Relaxed crystal structures

Y2ZnS4 (Pnma), relaxed in r2SCAN:
{"group": "Pnma", "cell": {"a": 13.518, "b": 7.892, "c": 6.306}, "sites": [["Y", "4a", 0, 0, 0], ["Y", "4c", 0.2336, 0.25, 0.4947], ["Zn", "4c", 0.4081, 0.25, 0.912], ["S", "4c", 0.0687, 0.25, 0.7414], ["S", "4c", 0.4096, 0.25, 0.2738], ["S", "8d", 0.1679, 0.5158, 0.2463]]}

Y2MgS4 (Pnma), relaxed in r2SCAN:
{"group": "Pnma", "cell": {"a": 13.471, "b": 7.884, "c": 6.515}, "sites": [["Y", "4a", 0, 0, 0], ["Y", "4c", 0.2312, 0.25, 0.4924], ["Mg", "4c", 0.404, 0.25, 0.9204], ["S", "4c", 0.0692, 0.25, 0.7439], ["S", "4c", 0.4096, 0.25, 0.2865], ["S", "8d", 0.1701, 0.5099, 0.237]]}

Y2ZrO5 (Pnma), relaxed in PBE0:
{"group": "Pnma", "cell": {"a": 9.61, "b": 6.541, "c": 5.958}, "sites": [["Y", "8d", 0.175, 0.0014, 0.0162], ["Zr", "4c", 0.0052, 0.25, 0.5606], ["O", "4c", 0.0043, 0.25, 0.9411], ["O", "4c", 0.1842, 0.25, 0.3331], ["O", "4c", 0.293, 0.25, 0.8115], ["O", "8d", 0.0952, 0.5279, 0.6527]]}

Y2ZrO5 (P21/c), relaxed in PBE0:
{"group": "P2_1/c", "cell": {"a": 7.411, "b": 5.381, "c": 11.131, "beta": 106.06}, "sites": [["Y", "4e", 0.1482, 0.0609, 0.3161], ["Y", "4e", 0.3437, -0.0007, 0.6341], ["Zr", "2a", 0, 0, 0], ["Zr", "2b", 0.5, 0, 0], ["O", "4e", 0.0402, 0.2239, 0.6403], ["O", "4e", 0.1238, 0.7226, 0.6517], ["O", "4e", 0.2482, 0.1786, 0.9918], ["O", "4e", 0.3751, 0.6721, 0.9319], ["O", "4e", 0.4481, 0.1799, 0.8176]]}

BaY2Se4 (Pnma), relaxed in r2SCAN:
{"group": "Pnma", "cell": {"a": 12.812, "b": 4.2, "c": 15.166}, "sites": [["Ba", "4c", 0.2404, 0.25, 0.1645], ["Y", "4c", 0.0637, 0.25, 0.391], ["Y", "4c", 0.0801, 0.25, 0.9003], ["Se", "4c", 0.0854, 0.25, 0.5767], ["Se", "4c", 0.2942, 0.25, 0.8368], ["Se", "4c", 0.3746, 0.25, 0.5256], ["Se", "4c", 0.4753, 0.25, 0.2835]]}
